Relaxed point defects in HfSn2O6 (Pmmm)

Each is one defect in a periodic cell, named by the atoms that it adds and removes. Nearby atoms may have rearranged, and its site needn't be the most stable one. Unless it was free, the lattice is the bulk crystal's, which may come from another functional.

Hf in place of one O atom (Hf17O95Sn32, charge +2), loosely relaxed in r2SCAN:
144
Lattice="6.7746 -6.4091 0 6.7746 6.4091 0 0 0 20.3342" pbc="T T T"
Sn 6.701 -0.028 0.013
O 7.974 1.603 0.048
Sn 9.985 1.603 0.024
Sn 6.7 3.234 0.014
Sn 6.586 -3.253 0.097
Sn 13.37 0.054 0.101
O 5.412 1.603 0.06
Sn 3.469 1.603 0.72
O 10.075 -0.015 1.322
O 10.077 3.219 1.322
O 10.334 -2.906 1.467
O 3.558 -0.297 1.467
O 6.675 -3.194 2.124
O 6.711 -0.058 2.07
O 13.448 -0.012 2.128
O 6.71 3.263 2.072
O 4.638 1.602 3.25
O 2.069 1.602 3.253
Hf 10.124 0.009 3.417
Hf 6.737 1.602 3.361
O 8.797 1.602 3.375
O 11.445 1.602 3.413
Hf 10.124 3.196 3.417
Hf 6.739 -4.807 3.453
Hf 10.135 -3.149 3.525
O 2.029 -1.61 3.468
Hf 6.733 -1.592 3.476
O 8.803 -1.595 3.469
Hf 3.36 -0.055 3.525
Hf 6.732 4.797 3.479
O 4.677 -1.64 3.553
O 11.452 -1.564 3.552
O 6.805 -3.23 4.747
O 0.031 0.026 4.749
O 6.711 0.05 4.717
O 6.711 3.153 4.719
O 3.368 0.025 5.538
O 10.122 0.016 5.493
O 3.369 3.179 5.538
O 10.122 3.189 5.493
O 5.447 -4.807 6.801
O 8.084 -4.807 6.839
Sn 6.765 -3.203 6.806
Sn 3.372 -1.622 6.815
O 5.443 -1.602 6.772
O 8.077 -1.593 6.772
Sn 10.146 -1.583 6.815
Sn 6.758 0.007 6.797
Sn 13.54 -0.001 6.807
O 5.433 1.602 6.831
O 8.071 1.602 6.807
Sn 10.143 1.602 6.814
Sn 6.758 3.197 6.798
O 5.443 4.807 6.772
O 8.076 4.798 6.772
Sn 3.37 1.602 6.888
O 10.152 -3.177 8.133
O 3.377 -0.028 8.133
O 10.159 0.003 8.12
O 10.158 3.202 8.12
O 6.783 -3.182 8.856
O 6.776 0 8.861
O 6.776 3.204 8.861
O 6.783 6.386 8.857
Sn 6.79 -4.807 10.116
Sn 3.4 -3.21 10.167
O 2.081 -1.612 10.205
O 4.716 -1.605 10.194
Sn 6.786 -1.587 10.173
O 8.856 -1.593 10.204
O 11.491 -1.6 10.194
Sn 3.396 -0.005 10.169
Sn 10.175 0.006 10.167
O 2.08 1.602 10.159
O 4.71 1.602 10.172
Sn 6.785 1.602 10.168
O 8.857 1.602 10.181
O 11.498 1.602 10.151
Sn 3.396 3.209 10.169
Sn 6.786 4.791 10.173
O 6.789 -6.389 11.455
O 6.789 -3.225 11.456
O 6.788 0.012 11.494
O 6.788 3.191 11.494
O 3.449 -3.24 12.227
O 3.387 0.004 12.216
O 10.223 0.035 12.227
O 3.388 3.2 12.216
Sn 6.812 -3.177 13.475
Sn 3.421 -1.621 13.48
O 5.484 -1.594 13.507
O 8.132 -1.586 13.51
Sn 10.196 -1.584 13.481
Sn 0.037 -0.027 13.473
Sn 3.42 1.602 13.491
O 5.484 4.798 13.505
O 8.131 4.79 13.509
O 8.118 -4.807 13.63
Sn 6.8 0.001 13.554
O 5.484 1.602 13.596
O 8.12 1.602 13.617
Sn 10.2 1.602 13.556
Sn 6.8 3.203 13.554
O 5.52 -4.807 13.715
O 3.453 -0.015 14.808
O 3.453 3.219 14.808
O 3.426 -3.189 14.854
O 10.201 -0.016 14.854
O 6.809 -3.084 15.543
O 6.808 6.287 15.539
O 6.786 -0.044 15.651
O 6.785 3.248 15.65
Hf 6.675 -4.809 16.52
O 2.15 -1.586 16.84
O 8.924 -1.62 16.841
Hf 3.592 -0.073 16.803
O 2.155 1.604 16.838
Hf 3.592 3.278 16.804
Hf 10.159 0.003 16.92
O 4.764 1.602 16.937
Hf 6.833 1.603 16.918
O 8.877 1.602 16.892
O 11.507 1.602 16.903
Hf 10.159 3.2 16.92
O 4.794 -1.679 17.006
Hf 6.892 -1.616 16.996
O 11.569 -1.525 17.008
Hf 6.891 4.821 16.996
O 7.041 -3.412 18.168
O 0.269 0.207 18.156
O 6.805 0.013 18.272
O 6.805 3.192 18.271
O 9.903 -3.18 18.863
O 3.127 -0.025 18.862
Hf 1.847 1.6 18.864
O 10.017 0.006 18.987
O 10.019 3.198 18.987
O 5.372 -1.636 20.146
O 5.376 4.847 20.149
O 5.224 -4.805 20.293
O 7.989 -1.663 20.315
Sn 3.283 -1.622 20.294
Sn 10.059 -1.582 20.293
O 7.99 4.864 20.315

Hf in place of one O atom (Hf17O95Sn32, charge +4), loosely relaxed in r2SCAN:
144
Lattice="6.7746 -6.4091 0 6.7746 6.4091 0 0 0 20.3342" pbc="T T T"
Sn 6.913 -3.311 0
Sn 3.471 -1.646 0.02
O 8.08 -1.588 0.012
O 5.352 1.563 0.046
O 7.997 1.63 0.005
Sn 3.29 1.694 0.049
Sn 6.65 3.202 0.007
O 8.145 4.621 0.013
O 5.561 -5.041 0.111
O 5.501 -1.658 0.057
O 5.511 5.032 0.129
O 3.491 -3.288 1.296
O 10.276 -3.062 1.305
O 3.279 -0.016 1.304
O 10.032 0.042 1.305
Sn 11.993 0.045 1.634
O 0.37 0.047 2.035
O 6.802 -3.284 2.117
O 6.889 0.016 2.051
O 6.73 3.272 2.089
O 11.572 -1.332 3.191
O 11.576 1.386 3.217
Hf 6.827 -1.598 3.335
O 4.791 -1.547 3.312
O 4.786 1.568 3.332
Hf 3.604 -3.223 3.385
O 2.224 -1.685 3.398
O 8.908 -1.703 3.402
Hf 3.458 0.01 3.401
Hf 6.82 1.609 3.362
O 2.233 1.71 3.394
O 8.902 1.734 3.4
Hf 3.614 3.256 3.39
Hf 7.027 4.743 3.544
Hf 7.034 -4.721 3.606
Hf 9.852 0.016 3.658
O 6.759 -3.131 4.729
O 0.126 -0.01 4.703
O 7.025 0.005 4.652
O 6.761 3.186 4.712
O 3.562 -3.233 5.43
O 3.449 0.009 5.425
O 3.562 3.263 5.431
O 10.219 0.012 5.539
O 8.166 -4.768 6.631
O 5.546 -4.808 6.739
O 5.541 -1.558 6.724
O 5.543 1.586 6.704
O 8.186 1.635 6.743
O 8.17 4.791 6.667
Sn 6.83 -3.173 6.832
Sn 3.473 -1.588 6.777
O 8.186 -1.606 6.756
Sn 0.101 0.008 6.822
Sn 6.89 0.013 6.789
Sn 3.473 1.611 6.772
Sn 6.831 3.204 6.824
O 5.541 4.831 6.754
Sn 10.252 -1.611 6.876
Sn 10.255 1.637 6.87
O 3.466 -3.157 8.091
O 3.409 0.015 8.061
O 10.233 0.015 8.113
O 3.456 3.178 8.09
O 0.072 0.015 8.847
O 6.827 0.014 8.837
O 6.81 3.214 8.85
O 6.813 -3.192 8.853
O 2.098 -1.591 10.13
O 4.733 -1.581 10.147
O 8.879 -1.596 10.12
O 11.508 -1.594 10.135
Sn 3.409 0.012 10.146
O 2.097 1.615 10.133
O 4.732 1.606 10.148
O 8.88 1.622 10.12
O 11.509 1.617 10.138
Sn 6.805 -4.792 10.176
Sn 3.419 -3.185 10.166
Sn 6.807 -1.579 10.173
Sn 10.187 0.013 10.173
Sn 6.808 1.606 10.173
Sn 3.417 3.209 10.167
Sn 6.806 4.814 10.172
O 6.788 -3.188 11.469
O 0.011 0.011 11.466
O 6.81 0.013 11.482
O 6.789 3.212 11.47
O 3.377 -3.192 12.21
O 10.149 -3.193 12.21
O 3.353 0.014 12.21
O 10.154 0.014 12.212
Sn 6.74 -3.181 13.522
Sn 3.355 -1.588 13.495
O 5.426 -1.577 13.537
Sn 10.134 -1.592 13.498
Sn 13.527 0.009 13.516
Sn 3.355 1.614 13.499
O 5.427 1.602 13.546
Sn 10.135 1.62 13.499
Sn 6.742 3.206 13.526
O 5.43 4.815 13.545
O 5.432 -4.795 13.551
O 8.06 -4.784 13.577
O 8.068 -1.593 13.566
Sn 6.757 0.01 13.555
O 8.068 1.618 13.572
O 8.061 4.807 13.569
O 3.376 -3.185 14.835
O 10.15 -3.193 14.834
O 3.326 0.011 14.849
O 10.102 0.014 14.829
O 6.678 -3.141 15.609
O 13.495 0.002 15.588
O 6.68 3.174 15.62
O 6.734 0.009 15.655
Hf 6.681 -4.762 16.806
Hf 10.057 0.02 16.845
Hf 6.683 4.786 16.832
Hf 10.117 -3.196 16.858
O 1.983 -1.624 16.913
O 11.402 -1.554 16.935
Hf 3.248 0.016 16.857
O 11.405 1.595 16.916
O 1.987 1.653 16.911
Hf 10.115 3.231 16.861
Hf 6.698 -1.587 16.96
O 8.779 -1.61 16.99
O 4.613 -1.531 17.033
O 4.609 1.562 17.009
Hf 6.689 1.605 16.953
O 8.775 1.65 16.995
O 0.03 0.018 18.199
O 6.689 -3.254 18.275
O 6.721 0.012 18.299
O 6.626 3.258 18.299
O 3.444 -3.168 18.98
O 10.111 0.042 18.992
O 3.435 3.214 18.98
O 2.827 0.017 19.117
Hf 0.689 0.014 19.982
Sn 10.082 -1.599 20.168
Sn 10.01 1.668 20.185
Sn 6.741 -0.01 20.322

Hf in place of one O atom (Hf17O95Sn32, charge +6), loosely relaxed in r2SCAN:
144
Lattice="6.7746 -6.4091 0 6.7746 6.4091 0 0 0 20.3342" pbc="T T T"
O 5.347 -1.598 0.031
O 7.988 -1.596 0.04
Sn 10.059 1.602 0.024
O 5.347 4.802 0.03
O 7.988 4.8 0.039
O 5.361 -4.807 0.103
O 7.983 -4.807 0.087
O 5.346 1.602 0.073
O 7.975 1.602 0.138
O 9.999 -3.204 1.324
O 3.224 -0.001 1.323
O 10.035 -0.012 1.367
O 10.035 3.216 1.367
O 6.647 -3.147 2.104
O 13.423 -0.058 2.104
O 6.633 -0.032 2.085
O 6.633 3.236 2.084
Hf 6.754 1.603 3.178
Hf 6.575 -4.807 3.293
Hf 9.809 -3.133 3.287
Hf 3.033 -0.072 3.286
O 11.26 -1.658 3.391
Hf 6.518 -1.587 3.376
O 4.485 -1.545 3.39
Hf 10.04 -0.005 3.4
O 4.506 1.602 3.425
O 11.314 1.602 3.408
Hf 10.04 3.208 3.401
Hf 6.518 4.791 3.376
O 1.84 -1.675 3.541
O 8.615 -1.531 3.54
O 1.865 1.603 3.456
O 8.704 1.602 3.509
O 6.522 -3.201 4.687
O 13.297 -0.004 4.687
O 6.398 0.169 4.841
O 6.4 3.036 4.839
Sn 4.678 1.602 5.425
O 3.439 -3.171 5.524
O 3.426 0.023 5.483
O 10.213 -0.034 5.525
O 3.426 3.178 5.485
O 7.985 -4.807 6.474
Sn 6.628 -3.176 6.672
O 8.095 -1.707 6.744
Sn 13.403 -0.028 6.672
O 8.094 4.911 6.744
Sn 10.178 -1.662 6.813
Sn 3.402 -1.544 6.814
O 8.159 1.602 6.753
Sn 10.178 1.602 6.804
Sn 6.934 -0.029 6.891
Sn 6.933 3.232 6.889
O 5.444 -4.807 7.003
O 5.47 -1.546 6.984
O 5.471 4.751 6.982
O 5.61 1.602 7.148
O 10.101 -0.04 8.114
Hf 2.144 1.602 8.124
O 10.102 3.243 8.114
O 10.124 -3.235 8.321
O 3.349 0.031 8.319
O 7.319 -3.469 8.883
O 6.976 -0.053 8.926
O 0.544 0.264 8.883
O 6.978 3.256 8.925
O 5.022 -1.854 10.045
O 11.797 -1.352 10.041
O 11.474 1.602 9.995
O 4.791 1.602 10.127
Sn 3.416 -3.232 10.168
Sn 7.085 -1.657 10.231
O 9.099 -1.66 10.247
O 2.325 -1.544 10.247
Sn 10.192 0.027 10.168
Sn 6.902 1.602 10.234
O 8.907 1.602 10.198
Sn 7.085 4.861 10.23
Sn 3.939 -0.221 10.308
Sn 3.938 3.425 10.309
Sn 6.598 -4.807 10.37
O 7.018 -3.241 11.5
O 0.242 0.036 11.5
O 6.74 -0.037 11.46
O 6.741 3.241 11.46
O 3.496 -3.209 12.193
O 3.476 0.026 12.209
O 10.272 0.004 12.193
O 3.476 3.179 12.209
O 5.551 -4.807 13.396
O 5.522 -1.622 13.47
O 8.157 -1.594 13.481
O 5.515 1.602 13.491
O 8.14 1.602 13.452
Sn 10.227 1.602 13.542
O 5.522 4.826 13.471
O 8.157 4.799 13.48
O 8.178 -4.807 13.563
Sn 6.858 -3.204 13.632
Sn 3.452 -1.629 13.573
Sn 10.227 -1.576 13.573
Sn 0.083 -0.001 13.631
Sn 6.825 -0.004 13.582
Sn 3.464 1.602 13.615
Sn 6.825 3.208 13.582
O 3.438 -3.226 14.843
O 3.435 -0.026 14.841
O 10.212 0.021 14.843
O 3.435 3.23 14.84
O 6.768 -3.207 15.643
O 6.775 -0.014 15.61
O 13.543 0.002 15.643
O 6.775 3.218 15.61
Hf 10.148 -3.2 16.947
O 2.057 -1.607 16.923
O 8.832 -1.599 16.923
Hf 3.373 -0.005 16.947
O 2.06 1.602 16.921
O 4.684 1.602 16.922
Hf 6.759 1.602 16.919
O 8.83 1.602 16.908
Hf 6.761 -4.807 16.98
O 4.687 -1.605 16.958
Hf 6.759 -1.599 16.964
O 11.462 -1.599 16.957
Hf 10.148 0.006 16.951
O 11.465 1.602 16.959
Hf 10.148 3.198 16.951
Hf 6.759 4.803 16.964
O 6.739 -3.204 18.284
O 6.738 0.02 18.262
O 13.514 -0.001 18.284
O 6.738 3.185 18.262
O 10.084 -3.2 19.024
O 3.309 -0.004 19.024
O 10.075 0.022 19.037
O 10.075 3.182 19.036
Sn 6.669 -3.197 20.32
Sn 3.281 -1.619 20.309
Sn 10.055 -1.586 20.31
Sn 6.665 -0.004 20.292
Sn 13.444 -0.008 20.32
Sn 3.277 1.602 20.296
Sn 6.665 3.208 20.292

Hf in place of one O atom (Hf17O95Sn32, charge +3, atomic moments summing to 0.8 μB), loosely relaxed in r2SCAN:
144
Lattice="6.7746 -6.4091 0 6.7746 6.4091 0 0 0 20.3342" pbc="T T T"
Sn 6.759 -0.025 0.003
O 5.459 1.603 0.019
Sn 10.04 1.603 0.03
Sn 6.757 3.233 0.003
Sn 6.607 -3.224 0.11
Sn 13.391 0.025 0.113
O 8.019 1.604 0.051
Sn 3.627 1.603 0.786
O 10.09 -0.019 1.315
O 10.093 3.224 1.314
O 10.208 -2.937 1.438
O 3.43 -0.267 1.438
O 6.659 -3.194 2.126
O 6.693 -0.056 2.052
O 13.432 -0.012 2.13
O 6.692 3.261 2.053
O 4.574 1.602 3.097
O 2.019 1.602 3.31
Hf 6.705 1.602 3.346
Hf 10.088 0.012 3.418
O 8.757 1.603 3.356
O 11.406 1.602 3.406
Hf 10.089 3.193 3.418
Hf 6.695 -4.807 3.468
Hf 10.062 -3.145 3.546
O 1.987 -1.616 3.464
O 4.628 -1.622 3.505
Hf 6.683 -1.587 3.473
O 8.761 -1.589 3.465
O 11.402 -1.581 3.505
Hf 3.287 -0.06 3.546
Hf 6.682 4.792 3.475
O 6.754 -3.217 4.742
O 13.529 0.012 4.744
O 6.653 0.06 4.704
O 6.653 3.143 4.705
O 3.363 0.03 5.535
O 10.113 0.012 5.484
O 3.365 3.174 5.535
O 10.113 3.193 5.484
O 8.062 -1.592 6.742
O 8.062 4.795 6.742
O 5.434 -4.807 6.795
O 8.069 -4.807 6.809
Sn 6.75 -3.201 6.807
Sn 3.357 -1.623 6.823
O 5.428 -1.6 6.772
Sn 10.132 -1.582 6.823
Sn 6.742 0.008 6.797
Sn 13.525 -0.003 6.808
O 5.417 1.602 6.837
O 8.057 1.602 6.774
Sn 10.13 1.602 6.813
Sn 6.742 3.195 6.798
O 5.428 4.804 6.772
Sn 3.354 1.602 6.9
O 10.129 -3.174 8.131
O 3.354 -0.031 8.131
O 10.141 0.005 8.116
O 10.14 3.199 8.116
O 6.789 -3.182 8.853
O 6.783 -0.001 8.858
O 6.782 3.205 8.858
O 6.79 6.387 8.854
Sn 6.793 -4.807 10.115
O 11.5 1.602 10.142
Sn 3.402 -3.212 10.166
O 2.084 -1.612 10.214
O 4.717 -1.605 10.188
Sn 6.789 -1.587 10.17
O 8.858 -1.592 10.214
O 11.491 -1.6 10.188
Sn 3.397 -0.005 10.17
Sn 10.177 0.007 10.166
O 2.083 1.602 10.164
O 4.711 1.602 10.163
Sn 6.788 1.602 10.164
O 8.859 1.602 10.187
Sn 3.397 3.209 10.17
Sn 6.789 4.791 10.17
O 6.788 -6.388 11.455
O 6.788 -3.226 11.455
O 6.787 0.013 11.492
O 6.787 3.191 11.492
O 3.465 -3.243 12.231
O 3.402 0.006 12.222
O 10.238 0.038 12.231
O 3.402 3.199 12.222
Sn 6.824 -3.176 13.471
Sn 3.432 -1.621 13.474
O 5.495 -1.594 13.521
O 8.143 -1.587 13.516
Sn 10.207 -1.583 13.474
Sn 0.05 -0.03 13.47
Sn 6.812 0.001 13.547
Sn 3.43 1.602 13.493
Sn 6.811 3.202 13.547
O 5.495 4.798 13.519
O 8.143 4.79 13.514
O 8.129 -4.807 13.638
O 5.495 1.601 13.618
O 8.129 1.602 13.626
Sn 10.209 1.602 13.555
O 5.536 -4.807 13.758
O 3.47 -0.018 14.822
O 3.471 3.223 14.822
O 3.435 -3.184 14.861
O 10.209 -0.021 14.861
O 6.832 6.282 15.55
O 6.832 -3.079 15.553
O 6.811 -0.052 15.656
O 6.809 3.256 15.655
Hf 6.675 -4.809 16.506
Hf 3.621 -0.074 16.805
O 2.167 1.603 16.829
Hf 3.622 3.278 16.805
Hf 3.398 -3.209 16.917
O 2.176 -1.57 16.892
O 8.951 -1.637 16.892
Hf 10.172 0.004 16.918
O 4.782 1.602 16.944
Hf 6.852 1.603 16.91
O 8.894 1.603 16.897
O 11.519 1.602 16.91
O 4.815 -1.678 17.026
Hf 6.913 -1.612 16.997
O 11.589 -1.525 17.028
Hf 6.912 4.817 16.997
O 7.057 -3.421 18.196
O 0.283 0.216 18.186
O 6.83 0.017 18.273
O 6.828 3.187 18.273
Hf 1.855 1.602 18.813
O 9.949 -3.244 18.928
O 3.173 0.039 18.927
O 10.052 0.017 18.991
O 10.055 3.188 18.99
O 5.385 -1.609 20.176
O 5.388 4.82 20.177
O 5.29 -4.805 20.3
O 8.013 -1.658 20.296
Sn 3.3 -1.629 20.276
Sn 10.076 -1.575 20.277
O 8.014 4.86 20.294

Hf in place of one O atom (Hf17O95Sn32, charge +1, atomic moments summing to 0.8 μB), loosely relaxed in r2SCAN:
144
Lattice="6.7746 -6.4091 0 6.7746 6.4091 0 0 0 20.3342" pbc="T T T"
O 5.262 -4.807 0.04
O 8.04 -1.563 0.018
Sn 6.724 -0.014 0.016
Sn 10.04 1.602 0.033
Sn 6.724 3.219 0.017
O 8.04 4.768 0.019
O 5.419 1.603 0.066
O 8.011 1.603 0.052
Sn 6.671 -3.241 0.152
Sn 13.448 0.038 0.155
Sn 3.45 1.602 0.652
O 10.103 -0.017 1.337
O 10.104 3.221 1.337
O 10.336 -2.931 1.465
O 3.562 -0.274 1.465
O 6.703 -0.045 2.091
O 6.703 3.249 2.092
O 6.66 -3.186 2.185
O 13.434 -0.02 2.187
O 2.056 1.602 3.28
O 4.64 1.602 3.31
Hf 10.124 0.007 3.41
Hf 6.734 1.602 3.37
O 8.798 1.602 3.386
Hf 10.124 3.198 3.41
Hf 6.73 -4.807 3.483
Hf 10.13 -3.159 3.514
O 2.026 -1.611 3.474
Hf 6.729 -1.586 3.482
O 8.801 -1.594 3.475
Hf 3.355 -0.046 3.514
O 11.44 1.602 3.451
Hf 6.729 4.79 3.484
O 4.67 -1.632 3.568
O 11.445 -1.573 3.566
O 6.716 0.052 4.738
O 6.716 3.152 4.739
O 6.798 -3.22 4.774
O 0.023 0.016 4.774
O 10.131 -3.228 5.539
O 3.356 0.023 5.539
O 10.116 0.014 5.499
O 10.116 3.19 5.499
O 5.44 -4.807 6.816
Sn 6.758 -3.201 6.814
Sn 3.364 -1.62 6.814
O 5.435 -1.599 6.788
O 8.071 -1.592 6.789
Sn 10.139 -1.585 6.814
Sn 6.752 0.008 6.801
Sn 13.532 -0.004 6.814
O 5.426 1.602 6.84
O 8.067 1.602 6.821
Sn 10.136 1.602 6.814
Sn 6.752 3.196 6.801
O 5.435 4.804 6.788
O 8.071 4.796 6.789
O 8.075 -4.807 6.85
Sn 3.362 1.602 6.88
O 10.144 -3.179 8.132
O 3.369 -0.026 8.132
O 10.153 0.002 8.122
O 10.153 3.202 8.122
O 6.779 -3.179 8.858
O 6.774 0.002 8.862
O 6.773 3.203 8.863
O 6.779 6.384 8.858
Sn 6.787 -4.807 10.108
O 11.497 1.602 10.146
Sn 3.398 -3.21 10.166
O 2.078 -1.611 10.198
O 4.714 -1.603 10.188
Sn 6.784 -1.583 10.172
O 8.852 -1.593 10.198
O 11.488 -1.601 10.188
Sn 3.393 -0.004 10.167
Sn 10.173 0.005 10.166
O 2.075 1.602 10.152
O 4.707 1.602 10.165
Sn 6.783 1.602 10.169
O 8.855 1.602 10.178
Sn 3.393 3.208 10.167
Sn 6.784 4.787 10.172
O 6.788 -6.388 11.443
O 6.788 -3.226 11.443
O 6.786 0.014 11.489
O 6.786 3.19 11.489
O 3.452 -3.238 12.22
O 3.381 0.008 12.212
O 10.226 0.034 12.22
O 3.381 3.196 12.212
Sn 6.809 -3.171 13.456
Sn 3.419 -1.618 13.482
O 5.479 -1.586 13.475
O 8.131 -1.581 13.478
Sn 10.194 -1.586 13.481
Sn 0.034 -0.034 13.456
Sn 3.417 1.602 13.501
O 5.479 4.791 13.475
O 8.131 4.786 13.478
O 8.112 -4.807 13.626
Sn 6.799 0.004 13.555
O 5.48 1.602 13.573
O 8.121 1.602 13.587
Sn 10.199 1.602 13.553
Sn 6.799 3.2 13.555
O 5.52 -4.807 13.692
O 3.425 -3.188 14.844
O 3.446 -0.017 14.808
O 10.2 -0.017 14.844
O 3.447 3.222 14.808
O 6.797 -3.054 15.492
O 6.797 6.259 15.491
O 6.79 -0.03 15.631
O 6.789 3.235 15.631
Hf 6.687 -4.807 16.449
O 2.142 -1.602 16.833
O 8.917 -1.604 16.832
Hf 3.557 -0.058 16.831
O 2.149 1.603 16.812
O 11.509 1.602 16.843
Hf 3.557 3.263 16.831
Hf 3.393 -3.208 16.925
Hf 10.168 0.003 16.925
O 4.76 1.602 16.926
Hf 6.829 1.602 16.921
O 8.88 1.602 16.896
O 4.782 -1.661 16.992
Hf 6.879 -1.624 16.988
O 11.557 -1.543 16.995
Hf 6.879 4.829 16.988
O 7.016 -3.412 18.044
O 0.242 0.208 18.041
O 6.801 0.013 18.264
O 6.801 3.192 18.264
O 9.897 -3.178 18.87
O 3.121 -0.026 18.869
Hf 1.725 1.601 18.856
O 10.069 0.016 18.985
O 10.069 3.188 18.985
O 5.41 -1.633 20.184
O 5.411 4.839 20.187
Sn 3.316 -1.625 20.291
Sn 10.092 -1.58 20.291

Hf in place of one O atom (Hf17O95Sn32, charge +5, atomic moments summing to 0.6 μB), loosely relaxed in r2SCAN:
144
Lattice="6.7746 -6.4091 0 6.7746 6.4091 0 0 0 20.3342" pbc="T T T"
Sn 6.683 -3.19 0.008
Sn 3.422 -1.631 0.037
O 8.044 -1.625 0.015
O 5.434 1.579 0.047
Sn 3.444 1.661 0.045
O 8.028 1.661 0.005
Sn 6.678 3.233 0.005
O 8.138 4.652 0.011
O 5.605 -5.034 0.099
O 5.44 -1.548 0.05
O 5.487 5.027 0.121
O 3.534 -3.287 1.282
O 10.232 -3.117 1.291
O 3.271 0.02 1.306
O 10.032 0.033 1.288
Sn 11.988 0.025 1.637
O 6.913 0.017 2.04
O 0.368 0.052 2.012
O 6.8 -3.285 2.069
O 6.743 3.279 2.079
O 11.571 -1.349 3.18
O 11.578 1.378 3.197
Hf 6.834 -1.588 3.349
O 4.797 -1.545 3.292
O 4.793 1.567 3.311
Hf 3.611 -3.225 3.397
O 2.232 -1.684 3.374
O 8.912 -1.708 3.383
Hf 3.465 0.011 3.426
Hf 6.827 1.612 3.359
O 2.233 1.704 3.405
O 8.909 1.737 3.383
Hf 3.609 3.247 3.411
Hf 7.036 -4.731 3.596
Hf 7.035 4.74 3.55
Hf 9.85 0.014 3.66
O 7.036 0.005 4.64
O 6.754 -3.136 4.704
O 0.127 -0.006 4.688
O 6.766 3.181 4.704
O 3.566 -3.232 5.424
O 3.458 0.006 5.429
O 3.565 3.258 5.431
O 10.222 0.009 5.534
O 8.168 -4.77 6.618
O 5.548 -4.81 6.725
O 5.544 -1.561 6.709
O 8.188 -1.61 6.739
O 5.546 1.584 6.695
O 8.188 1.631 6.732
O 5.544 4.829 6.742
O 8.172 4.79 6.65
Sn 6.832 -3.177 6.828
Sn 3.475 -1.591 6.785
Sn 0.102 0.007 6.822
Sn 6.892 0.01 6.796
Sn 3.475 1.609 6.782
Sn 6.835 3.201 6.827
Sn 10.255 -1.612 6.881
Sn 10.257 1.634 6.873
O 3.467 -3.161 8.09
O 3.41 0.012 8.062
O 10.234 0.014 8.111
O 3.458 3.176 8.09
O 6.814 -3.194 8.849
O 0.074 0.012 8.845
O 6.828 0.011 8.838
O 6.812 3.211 8.849
O 2.099 -1.594 10.132
O 4.734 -1.584 10.148
O 8.881 -1.598 10.12
O 11.509 -1.595 10.136
Sn 3.41 0.01 10.148
O 2.099 1.613 10.133
O 8.881 1.62 10.122
O 11.51 1.615 10.139
Sn 6.807 -4.793 10.174
Sn 3.419 -3.188 10.168
Sn 6.809 -1.583 10.174
Sn 10.188 0.011 10.175
O 4.734 1.604 10.15
Sn 6.81 1.604 10.175
Sn 3.418 3.207 10.168
Sn 6.807 4.812 10.172
O 6.791 -3.191 11.471
O 0.013 0.009 11.465
O 6.812 0.01 11.483
O 6.791 3.211 11.471
O 10.148 -3.193 12.213
O 3.352 0.01 12.212
O 10.156 0.011 12.217
O 10.152 3.212 12.213
Sn 6.741 -3.183 13.52
Sn 3.356 -1.593 13.488
O 5.427 -1.58 13.549
Sn 10.135 -1.593 13.497
Sn 13.527 0.006 13.508
Sn 3.355 1.612 13.49
Sn 10.135 1.616 13.5
Sn 6.743 3.203 13.523
O 5.433 -4.796 13.567
O 8.06 -4.787 13.591
O 8.068 -1.597 13.584
Sn 6.758 0.008 13.551
O 5.428 1.598 13.553
O 8.069 1.613 13.585
O 5.431 4.811 13.558
O 8.063 4.805 13.584
O 3.375 -3.185 14.841
O 10.152 -3.199 14.838
O 3.333 0.009 14.848
O 10.105 0.011 14.837
O 6.67 -3.139 15.627
O 13.487 -0.004 15.59
O 6.681 3.165 15.627
O 6.732 0.009 15.666
Hf 6.675 -4.776 16.789
Hf 10.106 -3.202 16.848
Hf 3.246 0.017 16.832
Hf 10.054 0.016 16.843
Hf 6.675 4.779 16.823
O 1.982 -1.618 16.944
Hf 6.697 -1.575 16.947
O 1.977 1.645 16.898
O 11.401 1.593 16.941
Hf 10.112 3.231 16.855
O 8.775 -1.617 17.004
O 11.394 -1.567 16.961
O 4.613 -1.528 17.05
O 4.606 1.56 17.041
Hf 6.691 1.607 16.957
O 8.776 1.651 17.016
O 6.784 -6.398 18.196
O 6.693 -3.277 18.319
O 6.74 0.009 18.309
O 6.629 3.261 18.307
O 3.475 -3.148 18.992
O 10.094 0.025 19.002
O 3.371 3.168 19
O 2.775 0.091 19.147
Hf 0.672 0.038 19.963
Sn 10.053 -1.622 20.172
Sn 10.023 1.667 20.168
Sn 6.8 0.02 20.321
